Relaxed structures from a DFT study of these cases:
- an O vacancy with 2 N in place of 2 O beside it near the interface of amorphous HfO2 on amorphous In3GaZn2O8
- an O vacancy near the interface of amorphous HfO2 on amorphous In3GaZn2O8

They can include metastable forms and reference structures, such as a clean host or a free molecule. Learned potentials proposed many of the starting structures, and made any amorphous part.

A periodic cell (Ga10Hf40In30N2O157Zn20, charge +4), relaxed in r2SCAN:
259
Lattice="11 0 0 0 11 0 0 0 26.6804" pbc="T T T"
O 7.942 0.966 0.003
O 4.354 5.76 0.349
In 1.753 9.287 0.279
O 5.054 0.085 0.579
Ga 0.877 4.112 0.778
O 3.502 8.292 0.768
O 10.576 5.446 0.942
In 9.654 1.869 0.952
Zn 5.019 1.961 1.103
O 0.434 7.838 1.172
O 6.997 5.354 1.426
Zn 6.942 7.445 1.426
O 7.449 9.654 1.469
O 8.896 7.379 1.63
In 9.645 9.449 1.804
O 0.594 2.651 1.939
O 0.741 10.269 1.94
In 1.922 1.009 2.011
In 4.881 9.553 1.987
Zn 7.215 0.476 2.108
O 1.956 5.042 2.098
In 3.681 6.531 2.131
In 8.893 5.298 2.291
Ga 0.762 6.489 2.428
O 9.245 0.463 2.493
O 3.567 2.248 2.475
O 6.407 2.317 2.508
Zn 5.931 4.17 2.469
O 9.15 3.25 2.753
O 5.419 7.658 2.792
O 3.181 10.481 2.997
O 2.149 7.357 3.348
Zn 3.035 3.85 3.432
O 4.609 5.064 3.519
O 5.869 10.757 3.538
O 10.554 5.9 3.694
In 1.588 9.285 3.691
Zn 4.351 0.94 3.81
Zn 7.78 2.372 3.892
In 0.005 3.518 3.921
O 10.306 9.175 3.919
O 7.912 5.715 4.173
O 0.762 1.421 4.27
In 10.05 0.244 4.498
In 5.819 6.639 4.631
In 9.296 7.429 4.625
O 8.111 0.727 4.987
O 1.856 3.923 5.033
O 7.349 8.111 5.079
In 6.73 10.018 5.309
O 3.679 1.599 5.464
O 7.097 3.099 5.592
O 9.81 3.715 5.617
Ga 8.087 4.691 5.733
O 3.895 6.954 5.8
O 1.922 9.336 5.757
In 1.666 1.69 6.165
O 6.28 5.443 6.255
O 4.792 9.868 6.34
In 2.679 5.336 6.36
O 10.143 8.004 6.485
Ga 3.456 8.597 6.456
O 10.784 0.313 6.573
Zn 5.482 3.57 6.632
Zn 0.334 9.476 6.838
Ga 4.33 0.591 6.868
In 7.691 1.529 6.952
O 8.859 5.559 7.232
O 7.469 10.478 7.234
O 5.636 1.686 7.529
O 3.855 4.115 7.5
In 10.508 4.137 7.569
O 2.762 0.63 7.839
Ga 9.092 7.309 7.775
O 1.24 5.582 7.931
O 0.919 2.554 7.969
Zn 6.61 6.125 7.976
O 9.123 2.44 8.114
O 2.954 8.29 8.281
Zn 1.111 7.489 8.528
In 10.452 0.802 8.596
O 7.527 7.75 8.589
O 6.639 4.151 8.668
O 0.578 9.692 8.891
In 6.976 9.789 9.09
O 10.254 7.276 9.239
Zn 2.244 2.188 9.411
In 4.716 4.406 9.375
In 2.707 10.19 9.38
Zn 5.466 1.378 9.538
O 5.393 6.502 9.487
O 4.896 10.492 9.597
O 10.126 4.542 9.671
O 9.003 10.249 9.694
In 8.147 3.337 9.816
O 7.314 1.321 9.92
In 3.687 7.414 10.146
O 4.143 2.59 10.164
In 1.228 5.074 10.237
Ga 10.205 8.951 10.16
O 1.512 7.179 10.544
O 10.509 1.305 10.578
O 3.321 5.347 10.636
O 2.326 0.672 10.765
Ga 9.6 6.045 10.765
In 6.789 7.087 11.047
O 1.639 3.239 11.064
O 7.846 5.287 11.126
O 6.495 9.106 11.069
O 8.938 7.735 11.279
O 3.3 9.094 11.301
In 8.631 0.654 11.401
Ga 4.98 10.043 11.598
O 10.952 9.463 11.818
Zn 0.807 0.25 11.868
O 8.644 2.815 11.852
In 10.799 2.981 12.036
In 3.548 1.937 12.14
O 10.723 5.262 12.078
O 5.06 6.762 12.347
O 5.355 0.768 12.357
Ga 3.677 5.539 12.456
In 1.425 8.082 12.496
Zn 8.244 4.439 12.797
O 8.14 10.57 13.108
O 10.642 1.151 13.172
N 4.211 3.873 13.195
In 9.154 8.656 13.15
O 2.293 6.252 13.414
O 2.399 0.846 13.546
O 5.039 9.603 13.544
O 10.757 7.439 13.758
O 0.786 3.554 13.93
O 7.611 7.51 13.94
Zn 5.702 7.767 13.931
N 4.814 4.237 14.2
Hf 6.201 0.148 14.277
Hf 0.147 5.491 14.261
O 2.248 8.689 14.326
O 9.093 4.614 14.396
Zn 3.255 10.299 14.364
Zn 9.5 0.435 14.681
Hf 0.952 1.697 14.833
O 5.203 1.693 15.232
Hf 2.897 7.164 15.376
O 0.241 10.727 15.394
Zn 8.237 6.557 15.482
O 7.83 0.137 15.556
O 10.144 2.132 15.705
O 4.821 7.584 15.676
O 1.595 5.654 15.822
Hf 5.757 3.617 15.993
O 5.404 10.369 15.995
O 10.087 5.884 16.103
O 2.322 2.196 16.224
O 6.84 5.311 16.287
O 2.79 10.561 16.302
O 7.502 2.689 16.361
Hf 9.272 3.806 16.361
Hf 4.154 0.884 16.905
Hf 1.006 9.701 16.912
O 7.614 7.795 17.026
O 2.124 7.869 17.084
Hf 5.782 8.755 17.174
Hf 7.84 0.888 17.412
O 4.404 3.396 17.353
O 0.113 3.999 17.513
O 10.611 8.154 17.463
Hf 0.559 6.28 17.581
O 9.54 10.627 17.752
Hf 2.035 3.254 17.895
O 8.662 4.639 18.109
O 5.914 1.207 18.225
Hf 7.092 5.922 18.286
O 9.197 2.036 18.378
Hf 8.939 8.749 18.441
O 7.162 9.965 18.429
O 5.238 7.334 18.454
O 4.461 9.89 18.47
O 1.197 10.645 18.639
O 3.314 1.742 18.67
O 2.125 5.137 18.685
O 0.865 2.142 19.18
O 5.971 4.659 19.164
Hf 10.419 0.556 19.391
Hf 10.073 3.67 19.445
Hf 5.185 2.901 19.481
O 10.685 5.864 19.462
O 8.269 7.114 19.51
Hf 3.694 8.182 19.572
O 1.599 7.762 19.805
Hf 5.886 10.699 20.02
O 9.958 9.428 20.09
Hf 2.45 0.691 20.202
O 6.804 2.347 20.487
Hf 1.552 5.788 20.625
O 3.682 6.49 20.648
O 4.506 1.016 20.739
O 8.659 4.503 20.655
O 9.786 1.995 20.8
O 2.724 9.763 20.847
O 5.063 9.033 20.93
O 0.584 0.197 21.116
O 0.448 4.033 21.064
O 4.325 3.674 21.155
Hf 9.303 6.32 21.154
Hf 0.705 9.063 21.248
O 7.366 10.589 21.295
O 2.292 1.967 21.777
O 0.123 6.985 21.855
Hf 7.525 3.424 21.964
O 8.064 7.607 22.098
Hf 0.298 2.194 22.162
Hf 4.433 5.496 22.264
O 6.451 5.169 22.38
O 2.276 5.635 22.527
Hf 4.167 2.163 22.7
Hf 3.892 9.173 22.696
Hf 8.245 9.522 22.658
O 1.969 8.568 22.88
O 10.247 9.382 22.851
O 8.906 5.358 23.059
O 4.218 0.069 23.165
O 6.219 2.349 23.255
O 8.921 2.625 23.31
O 4.8 7.388 23.283
O 4.055 4.055 23.644
O 0.617 0.706 23.772
Hf 7.307 6.574 23.808
Hf 1.377 6.843 23.835
O 0.462 3.296 23.865
O 7.311 8.64 24.259
O 8.626 10.926 24.264
O 3.24 1.87 24.61
Hf 9.734 4.238 24.582
Hf 7.538 1.721 24.712
Hf 10.529 10.266 24.721
O 10.965 5.923 24.934
O 3.757 9.228 24.901
O 6.153 0.194 24.966
O 5.782 5.814 25.001
O 2.835 6.3 25.058
Hf 4.151 0.159 25.32
Hf 1.191 1.919 25.314
O 0.61 8.512 25.279
O 8.071 3.514 25.537
O 8.465 6.256 25.493
Hf 3.875 4.325 25.614
Hf 4.509 7.391 25.614
Hf 7.325 9.877 26.057
O 10.855 0.589 26.238
O 10.629 3.164 26.233
O 9.323 9.164 26.235
O 5.327 3.166 26.343
O 2.205 3.525 26.338
Zn 6.772 4.699 26.314
Hf 10.087 7.148 26.367
O 2.399 0.347 26.549
O 6.063 8.312 26.557

A periodic cell (Ga10Hf40In30N2O157Zn20, charge +4), relaxed in r2SCAN:
259
Lattice="11 0 0 0 11 0 0 0 26.6804" pbc="T T T"
O 7.893 0.96 0.003
In 1.717 9.256 0.274
O 4.324 5.72 0.351
O 5.059 0.004 0.529
Ga 0.839 4.085 0.753
O 3.458 8.25 0.755
O 10.525 5.404 0.919
In 9.622 1.834 0.953
Zn 5.043 1.885 1.051
O 0.397 7.797 1.152
O 6.97 5.301 1.446
Zn 6.913 7.4 1.426
O 7.426 9.627 1.484
O 8.86 7.338 1.626
In 9.626 9.401 1.8
O 0.566 2.624 1.921
O 0.718 10.216 1.934
In 1.875 0.962 2.003
In 4.852 9.5 1.967
O 1.927 5.018 2.055
In 3.653 6.491 2.129
Zn 7.214 0.423 2.185
In 8.871 5.256 2.303
O 3.55 2.187 2.388
Ga 0.734 6.458 2.413
O 9.233 0.413 2.486
O 6.355 2.251 2.537
Zn 5.895 4.109 2.467
O 9.116 3.201 2.754
O 5.388 7.608 2.782
O 3.153 10.434 2.972
Zn 3.008 3.783 3.334
O 2.121 7.315 3.342
O 4.575 5.011 3.514
O 5.827 10.694 3.535
Zn 4.338 0.921 3.744
O 10.536 5.857 3.678
In 1.58 9.244 3.716
Zn 7.747 2.368 3.917
In 10.979 3.457 3.926
O 10.3 9.108 3.907
O 0.717 1.336 4.229
O 7.919 5.653 4.205
In 10.009 0.159 4.506
In 5.814 6.579 4.616
In 9.28 7.382 4.633
O 1.875 3.795 4.94
O 8.069 0.683 4.96
O 7.321 8.064 5.018
In 6.688 9.951 5.289
O 3.623 1.477 5.409
O 7.082 3.076 5.63
O 9.82 3.682 5.637
Ga 8.115 4.641 5.777
O 3.917 6.887 5.782
O 1.923 9.236 5.793
In 1.631 1.549 6.124
In 2.69 5.243 6.216
O 6.301 5.427 6.27
O 4.782 9.744 6.399
O 10.801 0.17 6.533
O 10.028 7.999 6.5
Ga 3.429 8.473 6.519
Ga 4.302 0.494 6.801
Zn 5.499 3.585 6.771
In 7.663 1.472 6.935
Zn 0.365 9.312 6.922
O 7.465 10.412 7.185
O 8.831 5.439 7.362
O 5.587 1.62 7.461
O 1.078 5.573 7.455
In 10.575 4.06 7.616
O 3.829 4.186 7.593
O 2.766 0.539 7.807
Ga 9.19 7.178 7.843
O 0.918 2.419 7.942
Zn 6.601 6.138 7.965
O 9.12 2.365 8.076
O 2.885 8.134 8.376
In 10.446 0.706 8.529
O 6.529 4.125 8.665
O 7.631 7.69 8.689
Zn 1.27 6.878 8.786
O 0.574 9.709 8.929
In 6.986 9.802 9.045
O 10.398 7.176 9.293
In 2.685 10.118 9.343
Zn 5.399 1.346 9.443
Zn 2.257 2.228 9.354
In 4.67 4.468 9.492
O 5.42 6.571 9.478
O 4.856 10.431 9.623
O 7.27 1.234 9.726
In 8.106 3.367 9.715
O 10.124 4.319 9.749
O 9.026 10.151 9.673
O 4.134 2.58 10.133
In 3.702 7.341 10.237
Ga 10.295 8.922 10.178
O 10.453 1.2 10.516
O 2.311 0.619 10.701
Ga 9.851 5.946 10.747
O 1.681 6.822 10.821
In 7.07 7.175 10.854
O 8.016 5.316 11.029
O 1.735 3.167 11.11
O 6.619 9.19 11.063
In 8.507 0.625 11.264
O 3.952 5.419 11.254
O 9.162 7.709 11.355
O 3.38 9.018 11.426
In 10.687 3.025 11.541
Ga 5.059 10.045 11.584
O 8.502 2.778 11.765
Zn 0.801 0.33 11.874
O 0.099 9.479 11.863
In 3.538 1.806 12.052
In 2.012 4.934 12.098
O 10.721 5.155 12.229
O 5.436 0.796 12.284
In 1.631 8.178 12.595
Zn 8.295 4.428 12.736
O 6.053 6.853 12.688
Ga 4.583 5.917 12.962
O 10.788 1.498 13.083
O 8.286 10.701 13.076
N 3.817 3.663 13.236
In 9.383 8.774 13.157
O 2.405 0.811 13.525
O 2.902 6.558 13.485
O 5.076 9.715 13.585
O 10.96 7.387 13.734
O 1.17 3.933 13.938
N 4.713 4.221 13.892
Zn 6.101 8.136 14.13
Hf 6.297 0.271 14.248
O 8.931 4.788 14.437
Hf 10.952 5.532 14.429
O 7.97 8.119 14.432
Zn 3.321 10.358 14.409
Zn 9.594 0.737 14.551
O 2.093 8.84 14.633
Hf 1.078 1.977 14.703
O 5.223 1.79 15.095
O 0.29 0.029 15.4
O 7.951 0.39 15.462
O 10.292 2.517 15.506
Hf 2.942 7.318 15.546
Zn 8.22 6.657 15.593
O 4.892 7.746 15.65
Hf 5.802 3.708 15.811
O 1.511 5.914 15.872
O 5.601 10.546 16.055
O 2.373 2.365 16.214
O 7.458 2.764 16.322
O 6.753 5.414 16.286
O 9.989 5.926 16.255
O 2.909 10.71 16.318
Hf 9.19 3.881 16.457
Hf 1.093 9.839 16.77
Hf 4.237 1.085 16.884
O 7.551 7.829 17.137
Hf 5.76 8.867 17.241
O 4.602 3.378 17.26
O 2.352 8.013 17.34
Hf 7.79 0.898 17.378
O 10.685 8.267 17.395
O 0.058 4.088 17.582
Hf 0.562 6.395 17.712
O 9.461 10.662 17.72
Hf 1.934 3.305 17.924
O 9.2 2.102 18.225
O 8.524 4.663 18.19
O 5.906 1.252 18.253
Hf 6.986 6.005 18.345
O 5.164 7.368 18.43
Hf 8.951 8.774 18.407
O 4.446 9.936 18.493
O 7.159 10.007 18.474
O 1.185 10.719 18.533
O 3.31 1.868 18.657
O 2.109 5.178 18.708
O 0.83 2.155 19.164
Hf 10.402 0.569 19.324
O 5.854 4.791 19.287
Hf 3.53 8.193 19.449
Hf 5.185 2.969 19.476
Hf 9.99 3.694 19.471
O 10.603 5.871 19.496
O 8.237 7.158 19.534
O 1.43 7.722 19.763
O 9.94 9.467 20.042
Hf 2.432 0.709 20.145
Hf 5.838 10.697 20.05
O 6.78 2.422 20.494
O 4.465 1.04 20.722
O 9.743 1.975 20.73
O 8.623 4.513 20.709
Hf 1.478 5.789 20.68
O 3.562 6.58 20.666
O 2.643 9.742 20.755
O 5 9.044 20.897
O 0.557 0.199 21.054
O 4.246 3.681 21.145
O 0.405 4.015 21.054
Hf 9.232 6.343 21.189
Hf 0.641 9.072 21.244
O 7.302 10.623 21.351
O 2.24 1.947 21.749
O 0.059 6.978 21.887
Hf 7.457 3.466 22.013
Hf 0.245 2.158 22.138
O 7.995 7.622 22.125
Hf 4.367 5.499 22.229
O 6.38 5.192 22.389
O 2.22 5.629 22.553
Hf 3.859 9.133 22.641
Hf 4.114 2.158 22.682
Hf 8.169 9.538 22.695
O 1.926 8.559 22.841
O 10.183 9.395 22.828
O 4.162 0.037 23.126
O 8.821 5.353 23.087
O 6.162 2.35 23.256
O 8.881 2.611 23.291
O 4.768 7.366 23.277
O 4.01 4.059 23.627
O 0.563 0.686 23.748
O 0.423 3.267 23.837
Hf 7.23 6.584 23.829
Hf 1.332 6.857 23.863
O 7.234 8.648 24.287
O 8.585 10.927 24.28
O 3.197 1.845 24.577
Hf 9.705 4.207 24.567
Hf 7.488 1.71 24.714
Hf 10.48 10.249 24.723
O 6.11 0.187 24.936
O 10.903 5.91 24.917
O 3.719 9.195 24.875
O 5.728 5.79 25.014
O 2.784 6.295 25.075
Hf 4.107 0.121 25.278
Hf 1.159 1.894 25.293
O 0.567 8.499 25.262
O 8.035 3.508 25.519
O 8.387 6.269 25.514
Hf 3.854 4.301 25.604
Hf 4.463 7.373 25.621
Hf 7.259 9.88 26.088
O 10.831 0.56 26.232
O 10.591 3.126 26.211
O 9.271 9.146 26.231
O 5.309 3.125 26.313
O 2.166 3.506 26.302
Zn 6.746 4.691 26.319
Hf 10.023 7.121 26.366
O 2.373 0.315 26.523
O 6.015 8.287 26.583

A periodic cell (Ga10Hf40In30N2O157Zn20, charge +2), relaxed in r2SCAN:
259
Lattice="11 0 0 0 11 0 0 0 26.6804" pbc="T T T"
O 7.875 0.988 0.01
O 4.284 5.758 0.343
In 1.695 9.273 0.269
O 5.046 0.009 0.536
Ga 0.818 4.088 0.756
O 3.434 8.27 0.769
O 10.507 5.412 0.91
In 9.618 1.829 0.968
Zn 5.068 1.884 1.075
O 0.372 7.811 1.142
O 6.973 5.307 1.446
Zn 6.898 7.408 1.425
O 7.412 9.64 1.496
O 8.844 7.346 1.614
In 9.632 9.393 1.822
O 0.567 2.618 1.915
In 1.884 0.964 2.022
O 1.922 5.025 2.039
In 4.854 9.508 1.984
O 0.729 10.216 1.95
In 3.662 6.501 2.15
Zn 7.231 0.416 2.259
In 8.875 5.268 2.325
O 3.569 2.182 2.412
Ga 0.734 6.471 2.399
O 9.249 0.403 2.497
O 6.393 2.259 2.548
Zn 5.922 4.109 2.487
O 9.14 3.208 2.765
O 5.391 7.612 2.791
O 3.16 10.437 2.993
Zn 3.029 3.793 3.331
O 2.119 7.321 3.326
O 4.598 5.018 3.512
O 5.831 10.701 3.556
O 10.541 5.884 3.671
Zn 4.329 0.91 3.794
In 1.604 9.242 3.759
O 10.325 9.104 3.923
Zn 7.779 2.389 3.95
In 0.016 3.448 3.95
O 0.754 1.331 4.249
O 7.942 5.64 4.227
In 10.039 0.152 4.536
In 5.843 6.583 4.654
In 9.31 7.38 4.687
O 1.907 3.834 4.914
O 7.352 8.088 4.938
O 8.099 0.692 4.966
In 6.713 9.956 5.313
O 3.649 1.446 5.468
O 7.145 3.076 5.666
O 9.878 3.696 5.658
Ga 8.168 4.648 5.822
O 3.95 6.888 5.771
O 1.983 9.181 5.822
In 1.669 1.462 6.183
In 2.737 5.234 6.234
O 6.383 5.457 6.316
O 4.83 9.725 6.396
O 10.857 0.135 6.54
O 10.06 8.001 6.535
Ga 3.491 8.445 6.615
Zn 5.574 3.563 6.791
Ga 4.349 0.461 6.871
In 7.715 1.45 6.988
Zn 0.446 9.272 6.971
O 7.554 10.375 7.178
O 8.916 5.433 7.392
O 5.65 1.584 7.482
O 1.163 5.551 7.516
O 3.916 4.179 7.554
In 10.65 4.038 7.664
O 2.803 0.435 7.84
Ga 9.305 7.153 7.922
O 0.996 2.389 7.973
O 9.202 2.342 8.078
Zn 6.708 6.084 8.057
O 3.043 8.083 8.461
In 10.503 0.658 8.557
O 6.615 4.059 8.668
O 7.723 7.653 8.75
Zn 1.476 6.856 8.865
O 0.698 9.684 8.92
In 7.104 9.769 9.059
O 10.564 7.114 9.313
Zn 2.287 2.144 9.441
Zn 5.497 1.283 9.519
In 4.727 4.417 9.476
In 2.798 10.053 9.454
O 5.501 6.468 9.554
O 9.175 10.098 9.629
O 4.988 10.355 9.585
O 7.389 1.149 9.687
In 8.177 3.322 9.764
O 10.163 4.279 9.781
O 4.184 2.522 10.05
Ga 10.453 8.873 10.184
O 10.547 1.198 10.522
In 3.959 7.292 10.56
O 2.454 0.619 10.776
Ga 9.864 5.891 10.793
O 1.903 6.812 10.89
In 7.169 7.21 10.983
O 8.049 5.312 11.097
O 6.803 9.287 11.13
O 1.829 3.15 11.204
In 8.586 0.539 11.275
O 4.005 5.087 11.339
O 9.279 7.68 11.308
O 3.476 9.095 11.47
In 10.728 3.01 11.625
Ga 5.167 10.093 11.605
Zn 0.876 0.284 11.819
O 8.57 2.698 11.778
O 0.345 9.378 11.796
O 5.554 0.851 12.115
In 3.721 2.07 12.115
In 2.019 4.973 12.114
O 10.85 5.147 12.207
O 5.51 7.215 12.339
In 1.764 8.098 12.705
Zn 7.852 4.221 12.838
Ga 4.826 5.628 12.944
O 8.896 10.579 13.019
O 10.998 1.479 13.075
In 9.524 8.662 13.146
N 6.005 4.294 13.5
O 3.094 6.306 13.525
N 5.245 3.02 13.63
O 2.72 1.004 13.683
O 5.125 10.007 13.662
O 10.998 7.313 13.751
O 1.253 3.894 13.968
O 7.847 7.78 13.962
Zn 6.021 8.307 13.976
Hf 5.91 0.866 14.275
O 9.056 4.58 14.334
Zn 3.265 10.24 14.34
Hf 10.918 5.429 14.412
Zn 9.623 0.724 14.486
Hf 1.139 1.96 14.725
O 2.226 8.616 14.671
O 7.727 0.711 15.053
O 0.336 10.912 15.343
Zn 8.215 6.687 15.424
O 10.284 2.451 15.535
Hf 5.572 3.888 15.559
Hf 3.161 6.85 15.639
O 4.937 7.916 15.576
O 4.884 1.907 15.773
O 4.08 5.113 15.894
O 1.355 5.871 15.886
O 6.982 5.372 16.158
O 9.867 5.908 16.23
O 2.964 10.488 16.271
O 5.804 10.715 16.286
O 2.282 2.243 16.387
O 7.288 2.81 16.361
Hf 9.035 3.844 16.374
Hf 1.145 9.661 16.639
O 7.485 7.84 16.994
Hf 7.556 0.921 17.149
Hf 4.082 0.806 17.167
Hf 5.707 8.864 17.19
O 10.631 8.259 17.349
O 2.384 7.822 17.381
O 10.908 4.073 17.611
Hf 0.449 6.375 17.644
O 9.194 10.643 17.575
Hf 1.758 3.317 17.942
Hf 6.86 5.904 18.106
O 9.091 2.044 18.179
O 8.41 4.611 18.21
Hf 8.833 8.744 18.341
O 5.888 1.236 18.43
O 5.556 4.423 18.398
O 5.111 7.353 18.408
O 1.125 10.672 18.398
O 4.304 9.987 18.503
O 7.032 9.837 18.611
O 3.35 2.074 18.712
O 1.982 5.183 18.727
O 0.79 2.071 19.145
Hf 10.297 0.531 19.161
Hf 9.807 3.645 19.432
O 8.095 7.104 19.428
Hf 3.418 8.144 19.379
O 10.497 5.89 19.494
Hf 5.196 2.908 19.584
O 1.343 7.737 19.789
O 9.861 9.479 19.954
Hf 2.356 0.726 20.114
Hf 5.798 10.624 20.078
O 6.809 2.627 20.597
O 3.478 6.558 20.646
O 4.425 1.043 20.748
O 9.678 1.907 20.66
O 8.56 4.536 20.749
Hf 1.347 5.78 20.651
O 2.576 9.758 20.732
O 4.921 9.007 20.905
O 0.498 0.199 20.971
O 0.317 3.969 21.007
Hf 9.121 6.389 21.076
O 4.264 3.75 21.174
Hf 0.562 9.09 21.199
O 7.199 10.704 21.439
O 2.19 1.949 21.726
O 10.939 6.99 21.878
Hf 0.162 2.142 22.067
O 7.934 7.662 22.114
Hf 7.409 3.607 22.16
Hf 4.244 5.557 22.271
O 6.274 5.315 22.367
O 2.107 5.631 22.539
Hf 3.77 9.168 22.61
Hf 4.065 2.17 22.681
Hf 8.107 9.571 22.705
O 1.839 8.581 22.818
O 10.12 9.434 22.801
O 4.127 0.05 23.137
O 8.695 5.328 23.115
O 6.105 2.408 23.314
O 8.86 2.604 23.3
O 4.654 7.417 23.297
O 3.923 4.076 23.642
O 0.53 0.68 23.722
O 0.376 3.253 23.803
Hf 7.177 6.635 23.833
Hf 1.256 6.882 23.84
O 7.179 8.684 24.294
O 8.55 10.939 24.299
O 3.154 1.845 24.57
Hf 9.689 4.198 24.554
Hf 7.46 1.718 24.727
Hf 10.448 10.256 24.705
O 6.077 0.208 24.947
O 10.833 5.923 24.895
O 3.626 9.228 24.899
O 5.672 5.819 25.001
O 2.722 6.326 25.061
Hf 4.072 0.137 25.289
Hf 1.121 1.904 25.261
O 0.52 8.508 25.257
O 7.989 3.541 25.494
O 8.318 6.341 25.53
Hf 3.819 4.327 25.617
Hf 4.399 7.41 25.624
Hf 7.23 9.903 26.111
O 10.809 0.566 26.213
O 10.555 3.131 26.205
O 9.24 9.166 26.238
O 5.264 3.157 26.347
O 2.124 3.522 26.278
Zn 6.718 4.732 26.311
Hf 9.978 7.137 26.367
O 2.352 0.341 26.54
O 5.978 8.305 26.587
